Relaxed structures: P4/mbm Hf3Ge2(110) on Pm-3m CsBr(110)

2 cells of Hf3Ge2(110) on 3 of CsBr(110), with [001] along [1-11]; the film is strained by +4.4% and +0.4% in the plane and −1.6% along its normal. The learned potential PET-MAD placed the film on the substrate, for up to three pairs of terminations. DFT then relaxed up to 6 Å on each side of the interface, with the rest of the substrate held and the rest of the film rigid, and the same atoms of each slab alone.

The interface (18 Br, 18 Cs, 24 Ge and 36 Hf atoms), relaxed in r2SCAN+rVV10:
96
Lattice="4.2709 6.04 0 -8.5418 6.04 0 0 0 44.8" pbc="T T F"
Cs -4.271 3.019 6.519
Cs 0 3.019 6.519
Br -6.407 6.035 6.505
Br -2.136 6.035 6.505
Br 2.135 6.035 6.505
Cs -4.271 9.059 6.519
Br -2.144 3.018 9.523
Br 2.127 3.018 9.523
Cs -8.531 6.049 9.529
Cs -4.26 6.049 9.529
Cs 0.011 6.049 9.529
Br -2.144 9.058 9.523
Cs -4.271 3.02 12.559
Cs 0 3.02 12.559
Br -6.406 6.04 12.559
Br -2.135 6.04 12.559
Br 2.135 6.04 12.559
Cs -4.271 9.06 12.559
Cs 0 0 15.579
Br -2.135 3.02 15.579
Br 2.135 3.02 15.579
Cs -4.271 6.04 15.579
Cs 0 6.04 15.579
Br -2.135 9.06 15.579
Cs -4.208 3.024 18.515
Cs 0.018 2.999 18.474
Br 2.116 5.923 18.627
Br -2.143 6.152 18.588
Cs -4.241 9.037 18.7
Br -6.416 6.025 18.808
Br -1.944 3.082 21.21
Cs -4.223 5.493 21.835
Cs 3.879 6.091 21.897
Cs -0.168 6.48 21.869
Br -2.838 8.991 22.272
Br -6.279 7.995 23.416
Ge -0.503 4.596 24.79
Ge 1.813 7.642 24.758
Hf -3.391 9.269 25.012
Hf -5.814 6.063 25.317
Hf 1.811 3.325 25.834
Hf -4.559 3.226 25.864
Hf -2.615 6.03 25.885
Hf 3.778 5.988 25.896
Hf -1.418 3.078 26.807
Hf 0.652 6.169 26.762
Ge -4.612 7.733 27.004
Ge -2.55 10.594 27.17
Hf -7.167 7.187 28.319
Ge 0.766 3.831 28.389
Hf -4.305 5.152 28.369
Ge -1.542 5.419 28.395
Ge 2.896 6.819 28.402
Hf -2.124 8.1 28.39
Ge 0.606 8.479 28.395
Hf -5.042 10.164 28.405
Ge -4.665 7.648 29.679
Ge -2.524 10.673 29.712
Hf -1.458 3.119 30.07
Hf 0.678 6.139 30.07
Hf 1.745 3.124 30.88
Hf -2.527 6.138 30.881
Hf 3.88 6.144 30.88
Hf -0.392 9.158 30.881
Hf -5.731 6.141 31.691
Hf -3.596 9.161 31.691
Ge -0.39 4.63 32.055
Ge 1.746 7.65 32.055
Hf -0.016 2.103 33.347
Hf -2.902 4.138 33.346
Hf 2.119 5.122 33.347
Ge -3.531 6.851 33.346
Hf -0.767 7.158 33.346
Ge -5.795 8.452 33.348
Ge -1.395 9.87 33.346
Ge -3.66 11.472 33.348
Ge -0.391 4.63 34.666
Ge 1.744 7.65 34.666
Hf -5.731 6.14 35.045
Hf -3.595 9.16 35.045
Hf 1.745 3.12 35.784
Hf -2.531 6.141 35.78
Hf 3.88 6.14 35.784
Hf -0.395 9.161 35.78
Hf -1.466 3.122 36.738
Hf 0.669 6.142 36.738
Ge -4.665 7.647 37.184
Ge -2.53 10.667 37.184
Hf -4.157 5.024 38.06
Hf -7.308 7.256 38.063
Hf -2.021 8.044 38.06
Hf -5.173 10.276 38.063
Ge 0.728 3.835 38.297
Ge -1.52 5.426 38.297
Ge 2.864 6.855 38.297
Ge 0.615 8.445 38.297

The strained slab of P4/mbm Hf3Ge2(110) alone (24 Ge and 36 Hf atoms), relaxed in r2SCAN+rVV10:
60
Lattice="4.2709 6.04 0 -8.5418 6.04 0 0 0 26.88" pbc="T T F"
Ge -0.364 4.621 6.669
Ge 1.77 7.643 6.668
Hf -5.711 6.132 7.104
Hf -3.561 9.151 7.104
Hf -4.549 3.227 7.76
Hf 1.851 3.235 7.759
Hf -2.579 6.009 7.76
Hf 3.817 6.016 7.759
Hf -1.401 3.089 8.669
Hf 0.671 6.154 8.669
Ge -4.636 7.641 8.997
Ge -2.501 10.661 9.001
Hf -7.17 7.17 10.247
Hf -2.102 8.114 10.247
Ge 0.79 3.817 10.281
Hf -4.259 5.111 10.277
Ge -1.519 5.426 10.282
Ge 2.915 6.822 10.281
Ge 0.627 8.461 10.282
Hf -5.013 10.173 10.278
Ge -4.636 7.642 11.582
Ge -2.501 10.662 11.583
Hf -1.431 3.11 11.957
Hf 0.704 6.13 11.957
Hf 1.771 3.116 12.767
Hf -2.501 6.13 12.768
Hf 3.906 6.136 12.767
Hf -0.366 9.15 12.768
Hf -5.705 6.133 13.577
Hf -3.57 9.153 13.577
Ge -0.363 4.622 13.941
Ge 1.772 7.642 13.941
Hf 0.01 2.094 15.234
Hf -2.876 4.13 15.232
Hf 2.145 5.114 15.234
Ge -3.505 6.842 15.232
Hf -0.74 7.149 15.232
Ge -5.769 8.444 15.235
Ge -1.369 9.862 15.232
Ge -3.634 11.464 15.235
Ge -0.365 4.622 16.552
Ge 1.771 7.642 16.552
Hf -5.705 6.132 16.932
Hf -3.569 9.152 16.932
Hf 1.771 3.111 17.67
Hf -2.505 6.133 17.667
Hf 3.906 6.131 17.67
Hf -0.369 9.153 17.667
Hf -1.44 3.114 18.624
Hf 0.695 6.134 18.624
Ge -4.639 7.639 19.07
Ge -2.504 10.659 19.07
Hf -4.131 5.016 19.947
Hf -7.282 7.247 19.949
Hf -1.995 8.036 19.947
Hf -5.147 10.267 19.949
Ge 0.754 3.827 20.183
Ge -1.494 5.417 20.184
Ge 2.89 6.847 20.183
Ge 0.641 8.437 20.184

The interface (18 Br, 18 Cs, 24 Ge and 36 Hf atoms), relaxed in r2SCAN+rVV10:
96
Lattice="4.2709 6.04 0 -8.5418 6.04 0 0 0 46.08" pbc="T T F"
Cs -4.271 3.019 7.112
Cs 0 3.019 7.112
Br -6.407 6.035 7.098
Br -2.136 6.035 7.098
Br 2.135 6.035 7.098
Cs -4.271 9.059 7.112
Br -2.144 3.018 10.116
Br 2.127 3.018 10.116
Cs -8.531 6.049 10.122
Cs -4.26 6.049 10.122
Cs 0.011 6.049 10.122
Br -2.144 9.058 10.116
Cs -4.271 3.02 13.151
Cs 0 3.02 13.151
Br -6.406 6.04 13.151
Br -2.135 6.04 13.151
Br 2.135 6.04 13.151
Cs -4.271 9.06 13.151
Cs 0 0 16.171
Br -2.135 3.02 16.171
Br 2.135 3.02 16.171
Cs -4.271 6.04 16.171
Cs 0 6.04 16.171
Br -2.135 9.06 16.171
Cs -4.267 3.039 19.126
Cs 0.012 2.995 19.159
Br 2.105 5.942 19.16
Br -2.14 6.14 19.173
Br -6.428 6.011 19.288
Cs -4.288 9.031 19.299
Br -2.111 3.04 21.852
Cs -4.115 5.87 22.236
Cs 3.976 6.035 22.201
Cs -0.046 6.215 22.292
Br -2.34 9.321 22.744
Br -6.434 8.538 22.814
Ge -1.203 2.028 25.462
Hf 1.451 2.434 25.544
Ge -3.519 3.654 25.464
Ge 0.918 5.056 25.516
Ge -1.397 6.66 25.517
Hf -1.895 9.289 25.537
Hf 3.532 5.467 25.809
Hf -4.008 6.254 25.823
Ge -6.643 5.86 26.604
Ge -4.495 8.883 26.626
Hf -1.314 4.347 27.041
Hf 0.847 7.372 27.035
Hf -0.217 1.37 28.012
Hf -4.525 4.3 28.013
Hf 1.877 4.329 28.02
Hf -2.333 7.399 28.021
Hf -5.563 7.363 28.758
Hf -3.447 10.401 28.761
Ge -2.369 2.838 29.119
Ge -0.232 5.86 29.118
Hf 0.142 3.333 30.457
Ge -5.508 5.061 30.455
Hf -2.744 5.368 30.455
Hf 2.277 6.353 30.457
Ge -7.772 6.662 30.458
Ge -3.373 8.081 30.455
Hf -0.608 8.388 30.455
Ge -5.637 9.682 30.458
Ge -2.37 2.841 31.75
Ge -0.234 5.861 31.75
Hf -5.57 7.369 32.113
Hf -3.435 10.389 32.113
Hf -0.233 1.328 32.924
Hf 1.902 4.348 32.924
Hf -4.503 4.354 32.923
Hf -2.368 7.374 32.923
Hf -1.302 4.351 33.733
Hf 0.833 7.371 33.733
Ge -6.639 5.86 34.098
Ge -4.503 8.88 34.098
Ge -1.206 2.019 35.386
Hf 1.527 2.351 35.398
Ge -3.532 3.666 35.384
Ge 0.929 5.039 35.386
Hf 3.662 5.371 35.398
Hf -4.131 6.352 35.398
Ge -1.396 6.686 35.384
Hf -1.996 9.372 35.398
Ge -6.639 5.858 36.671
Ge -4.504 8.878 36.671
Hf -1.306 4.354 36.973
Hf 0.83 7.374 36.973
Hf -0.235 1.327 37.936
Hf -4.5 4.344 37.936
Hf 1.9 4.347 37.936
Hf -2.365 7.364 37.936
Hf -5.578 7.37 38.542
Hf -3.442 10.39 38.542
Ge -2.363 2.843 38.98
Ge -0.227 5.863 38.98

The strained slab of P4/mbm Hf3Ge2(110) alone (24 Ge and 36 Hf atoms), relaxed in r2SCAN+rVV10:
60
Lattice="4.2709 6.04 0 -8.5418 6.04 0 0 0 26.88" pbc="T T F"
Ge -1.228 2.019 6.635
Ge -3.519 3.639 6.634
Ge 0.907 5.04 6.635
Ge -1.384 6.66 6.634
Hf 1.395 2.43 6.913
Hf 3.53 5.45 6.913
Hf -4.007 6.249 6.913
Hf -1.872 9.269 6.913
Ge -6.645 5.85 7.812
Ge -4.51 8.87 7.812
Hf -1.306 4.34 8.207
Hf 0.829 7.36 8.207
Hf -0.253 1.33 9.207
Hf -4.495 4.329 9.207
Hf 1.883 4.35 9.207
Hf -2.36 7.349 9.207
Hf -5.578 7.36 9.952
Hf -3.442 10.38 9.952
Ge -2.374 2.829 10.302
Ge -0.238 5.849 10.302
Hf 0.137 3.322 11.654
Ge -5.513 5.05 11.652
Hf -2.749 5.357 11.652
Hf 2.272 6.342 11.654
Ge -7.777 6.652 11.655
Ge -3.378 8.07 11.652
Hf -0.614 8.377 11.652
Ge -5.642 9.672 11.655
Ge -2.375 2.83 12.947
Ge -0.239 5.85 12.947
Hf -5.575 7.358 13.31
Hf -3.44 10.378 13.31
Hf -0.239 1.317 14.121
Hf -4.509 4.343 14.12
Hf 1.897 4.337 14.121
Hf -2.373 7.363 14.12
Hf -1.308 4.34 14.931
Hf 0.828 7.361 14.931
Ge -6.644 5.849 15.295
Ge -4.508 8.869 15.295
Ge -1.212 2.008 16.583
Hf 1.521 2.34 16.595
Ge -3.537 3.655 16.581
Ge 0.924 5.028 16.583
Hf 3.657 5.36 16.595
Hf -4.136 6.341 16.595
Ge -1.402 6.675 16.581
Hf -2.001 9.361 16.595
Ge -6.644 5.847 17.868
Ge -4.509 8.867 17.868
Hf -1.311 4.343 18.17
Hf 0.824 7.363 18.17
Hf -0.241 1.316 19.133
Hf -4.506 4.333 19.133
Hf 1.895 4.336 19.133
Hf -2.37 7.353 19.133
Hf -5.583 7.359 19.74
Hf -3.448 10.379 19.74
Ge -2.368 2.832 20.177
Ge -0.233 5.852 20.177

The interface (18 Br, 18 Cs, 24 Ge and 36 Hf atoms), relaxed in r2SCAN+rVV10:
96
Lattice="4.2709 6.04 0 -8.5418 6.04 0 0 0 46.08" pbc="T T F"
Cs -4.271 3.019 6.632
Cs 0 3.019 6.632
Br -6.407 6.035 6.619
Br -2.136 6.035 6.619
Br 2.135 6.035 6.619
Cs -4.271 9.059 6.632
Br -2.144 3.018 9.636
Br 2.127 3.018 9.636
Cs -8.531 6.049 9.642
Cs -4.26 6.049 9.642
Cs 0.011 6.049 9.642
Br -2.144 9.058 9.636
Cs -4.271 3.02 12.672
Cs 0 3.02 12.672
Br -6.406 6.04 12.672
Br -2.135 6.04 12.672
Br 2.135 6.04 12.672
Cs -4.271 9.06 12.672
Cs 0 0 15.692
Br -2.135 3.02 15.692
Br 2.135 3.02 15.692
Cs -4.271 6.04 15.692
Cs 0 6.04 15.692
Br -2.135 9.06 15.692
Cs -4.291 3.038 18.616
Br -2.136 5.95 18.724
Br -6.404 6.059 18.697
Cs -4.301 9.129 18.735
Cs 0.071 2.954 18.77
Br 2.149 6.11 18.763
Cs -0.017 6.094 21.546
Br -2.045 9.053 21.479
Cs -4.33 6.156 21.695
Br 2.122 3.078 21.757
Br -1.861 2.843 22.133
Cs -4.095 11.839 22.351
Hf -2.102 3.082 24.797
Ge -2.599 5.733 24.831
Ge -0.495 8.728 24.808
Hf 0.065 6.09 25.087
Ge 0.403 3.527 25.977
Ge 2.605 6.605 25.965
Hf -4.733 4.941 26.37
Hf -2.573 7.964 26.419
Hf -6.019 7.912 27.122
Hf -3.678 11.203 27.139
Hf -1.658 5.035 27.328
Hf 0.489 8.059 27.324
Hf -0.583 2.015 28.031
Hf 1.548 5.035 27.985
Ge -3.82 6.553 28.387
Ge -1.663 9.592 28.393
Hf -4.174 9.084 29.649
Ge 1.627 2.723 29.67
Hf -3.402 4.008 29.721
Ge -0.617 4.316 29.731
Ge 3.756 5.735 29.671
Hf -6.308 6.064 29.68
Hf -1.294 7.046 29.713
Ge 1.507 7.317 29.73
Ge -3.783 6.542 31.006
Ge -1.647 9.562 31.006
Hf -0.577 2.009 31.37
Hf 1.558 5.029 31.37
Hf -1.647 5.029 32.18
Hf 0.489 8.049 32.18
Hf -5.917 8.055 32.179
Hf -3.781 11.075 32.179
Hf -4.851 5.032 32.99
Hf -2.716 8.052 32.99
Ge 0.491 3.521 33.354
Ge 2.626 6.54 33.354
Hf -1.996 3.015 34.605
Ge -2.662 5.749 34.607
Hf 0.139 6.035 34.605
Ge -0.527 8.769 34.607
Hf -7.671 7.027 34.682
Ge -4.929 7.355 34.666
Hf -5.535 10.047 34.682
Ge -2.794 10.375 34.666
Ge 0.513 3.503 35.968
Ge 2.648 6.524 35.968
Hf -4.854 5.034 36.301
Hf -2.719 8.053 36.301
Hf -1.657 5.036 36.996
Hf 0.479 8.056 36.996
Hf -5.903 8.034 37.208
Hf -3.768 11.054 37.208
Hf -0.719 2.107 37.936
Hf 1.416 5.127 37.936
Ge -3.761 6.522 38.327
Ge -1.625 9.542 38.327
Hf -3.373 3.984 39.282
Hf -1.238 7.004 39.282
Ge -0.703 4.362 39.489
Ge 1.432 7.382 39.489

The strained slab of P4/mbm Hf3Ge2(110) alone (24 Ge and 36 Hf atoms), relaxed in r2SCAN+rVV10:
60
Lattice="4.2709 6.04 0 -8.5418 6.04 0 0 0 28" pbc="T T F"
Ge -2.6 5.712 6.599
Ge -0.468 8.728 6.599
Hf -2.081 3.077 6.81
Hf 0.054 6.097 6.816
Ge 0.449 3.553 7.804
Ge 2.584 6.573 7.804
Hf -4.711 4.936 8.191
Hf -2.56 7.946 8.215
Hf -5.992 7.924 8.955
Hf -3.684 11.188 8.955
Hf -1.642 5.038 9.14
Hf 0.487 8.049 9.14
Hf -0.577 2.013 9.839
Hf 1.573 5.023 9.827
Ge -3.803 6.551 10.203
Ge -1.66 9.582 10.203
Ge 1.636 2.713 11.493
Hf -3.396 4.006 11.545
Ge -0.61 4.312 11.549
Ge 3.772 5.734 11.494
Hf -6.292 6.055 11.5
Hf -1.281 7.041 11.533
Ge 1.516 7.317 11.549
Hf -4.162 9.079 11.475
Ge -3.772 6.538 12.828
Ge -1.637 9.558 12.828
Hf -0.566 2.005 13.191
Hf 1.569 5.025 13.191
Hf -1.636 5.024 14.002
Hf 0.499 8.044 14.002
Hf -5.906 8.051 14.001
Hf -3.771 11.071 14.001
Hf -4.84 5.028 14.811
Hf -2.705 8.048 14.811
Ge 0.502 3.516 15.176
Ge 2.637 6.536 15.176
Hf -1.985 3.011 16.427
Ge -2.651 5.745 16.429
Hf 0.15 6.031 16.427
Ge -0.516 8.765 16.429
Hf -7.66 7.023 16.503
Ge -4.918 7.351 16.488
Hf -5.524 10.043 16.503
Ge -2.783 10.371 16.488
Ge 0.523 3.499 17.789
Ge 2.659 6.519 17.789
Hf -4.844 5.029 18.123
Hf -2.708 8.049 18.123
Hf -1.646 5.032 18.817
Hf 0.49 8.052 18.817
Hf -5.892 8.03 19.03
Hf -3.757 11.05 19.03
Hf -0.708 2.103 19.757
Hf 1.427 5.123 19.757
Ge -3.75 6.518 20.148
Ge -1.614 9.538 20.148
Hf -3.362 3.98 21.104
Hf -1.227 7 21.104
Ge -0.692 4.358 21.31
Ge 1.443 7.378 21.31
